Relaxed structures from a DFT study of SiH4 adsorbed on a free monolayer of MoSe2

They can include metastable forms and reference structures, such as a clean host or a free molecule. Learned potentials proposed many of the starting structures, and made any amorphous part.

A slab (H4Mo16Se32Si), relaxed in r2SCAN+rVV10 with the first atom held:
53
Lattice="13.2216 0 0 -6.6108 11.4502 0 0 0 20" pbc="T T F"
Se 1.653 0.954 5
Se 4.958 0.953 5.002
Se 8.263 0.953 5.002
Se 11.568 0.955 4.999
Se 0 3.816 5.002
Se 3.305 3.815 5.002
Se 6.61 3.815 5.002
Se 9.916 3.816 5.001
Se -1.653 6.678 5.002
Se 1.652 6.678 5.002
Se 4.956 6.677 4.999
Se 8.264 6.677 4.999
Se -3.304 9.54 5
Se 0 9.541 5.002
Se 3.304 9.54 5
Se 6.611 9.541 4.998
Mo 0 1.907 6.657
Mo 3.305 1.907 6.658
Mo 6.61 1.907 6.658
Mo 9.916 1.908 6.657
Mo -1.653 4.77 6.658
Mo 1.653 4.77 6.658
Mo 4.957 4.77 6.658
Mo 8.263 4.77 6.658
Mo -3.306 7.633 6.657
Mo 0 7.633 6.658
Mo 3.306 7.633 6.657
Mo 6.61 7.63 6.653
Mo -4.957 10.496 6.655
Mo -1.653 10.495 6.658
Mo 1.653 10.495 6.658
Mo 4.956 10.496 6.654
Se 1.652 0.952 8.315
Se 4.957 0.953 8.315
Se 8.264 0.953 8.315
Se 11.569 0.953 8.314
Se 0 3.815 8.314
Se 3.305 3.815 8.315
Se 6.611 3.816 8.314
Se 9.916 3.816 8.314
Se -1.654 6.678 8.314
Se 1.653 6.679 8.314
Se 4.959 6.679 8.314
Se 8.262 6.679 8.314
Se -3.306 9.541 8.314
Se 0 9.541 8.315
Se 3.307 9.541 8.315
Se 6.61 9.539 8.301
H -5.092 10.243 11.205
H 5.764 10.743 11.344
H 6.531 8.453 11.533
Si 6.848 9.866 11.85
H 6.97 10.029 13.319

A slab (H4Mo16Se32Si), relaxed in r2SCAN+rVV10 with the first atom held:
53
Lattice="13.2216 0 0 -6.6108 11.4502 0 0 0 20" pbc="T T F"
Se 1.653 0.954 5
Se 4.96 0.954 5.001
Se 8.264 0.954 5.003
Se 11.568 0.954 5.001
Se 0 3.819 5.001
Se 3.306 3.818 5.002
Se 6.611 3.818 5.003
Se 9.916 3.817 5.003
Se -1.653 6.68 5.004
Se 1.653 6.68 5.004
Se 4.958 6.679 5.003
Se 8.264 6.68 5.003
Se -3.305 9.542 5.002
Se 0 9.542 5.003
Se 3.305 9.542 5.003
Se 6.611 9.541 5.002
Mo -0.002 1.91 6.655
Mo 3.308 1.909 6.656
Mo 6.611 1.909 6.658
Mo 9.917 1.909 6.659
Mo -1.652 4.771 6.66
Mo 1.653 4.77 6.659
Mo 4.958 4.771 6.66
Mo 8.264 4.771 6.66
Mo -3.305 7.634 6.66
Mo 0 7.634 6.66
Mo 3.306 7.634 6.66
Mo 6.611 7.634 6.659
Mo -4.958 10.495 6.658
Mo -1.653 10.497 6.659
Mo 1.653 10.497 6.66
Mo 4.959 10.497 6.658
Se 1.652 0.956 8.305
Se 4.959 0.955 8.315
Se 8.264 0.955 8.316
Se 11.57 0.955 8.316
Se 0 3.816 8.316
Se 3.305 3.815 8.316
Se 6.611 3.817 8.316
Se 9.917 3.817 8.316
Se -1.653 6.68 8.316
Se 1.653 6.679 8.316
Se 4.959 6.679 8.316
Se 8.264 6.68 8.316
Se -3.306 9.543 8.317
Se 0 9.543 8.316
Se 3.306 9.543 8.316
Se 6.611 9.542 8.315
H -5.18 10.662 11.18
H 3.231 0.825 11.307
H 0.939 1.543 11.618
Si 1.906 0.445 11.854
H 2.027 0.195 13.311

A slab (H4Mo16Se32Si), relaxed in r2SCAN+rVV10 with the first atom held:
53
Lattice="13.2216 0 0 -6.6108 11.4502 0 0 0 20" pbc="T T F"
Se 1.653 0.954 5
Se 4.959 0.954 5
Se 8.264 0.955 5.002
Se 11.568 0.955 5
Se 0 3.819 5.001
Se 3.306 3.818 5.001
Se 6.611 3.818 5.002
Se 9.916 3.818 5.003
Se -1.653 6.681 5.003
Se 1.652 6.68 5.003
Se 4.958 6.68 5.002
Se 8.264 6.68 5.003
Se -3.305 9.542 5.002
Se 0 9.542 5.003
Se 3.305 9.542 5.003
Se 6.611 9.542 5.001
Mo -0.002 1.91 6.655
Mo 3.307 1.91 6.656
Mo 6.611 1.909 6.657
Mo 9.916 1.909 6.658
Mo -1.653 4.772 6.659
Mo 1.653 4.771 6.659
Mo 4.958 4.772 6.659
Mo 8.264 4.772 6.659
Mo -3.305 7.635 6.66
Mo 0 7.634 6.66
Mo 3.305 7.634 6.659
Mo 6.611 7.634 6.658
Mo -4.959 10.495 6.658
Mo -1.653 10.497 6.659
Mo 1.653 10.497 6.659
Mo 4.958 10.497 6.658
Se 1.652 0.957 8.305
Se 4.959 0.956 8.314
Se 8.263 0.955 8.315
Se 11.57 0.955 8.315
Se 0 3.816 8.315
Se 3.305 3.816 8.316
Se 6.611 3.817 8.315
Se 9.916 3.817 8.315
Se -1.653 6.68 8.316
Se 1.653 6.679 8.315
Se 4.958 6.68 8.315
Se 8.263 6.68 8.316
Se -3.306 9.544 8.317
Se 0 9.543 8.316
Se 3.306 9.543 8.315
Se 6.61 9.542 8.315
H -5.258 10.65 11.18
H 3.3 0.635 11.264
H 1.095 1.562 11.653
Si 1.962 0.375 11.849
H 2.102 0.099 13.3
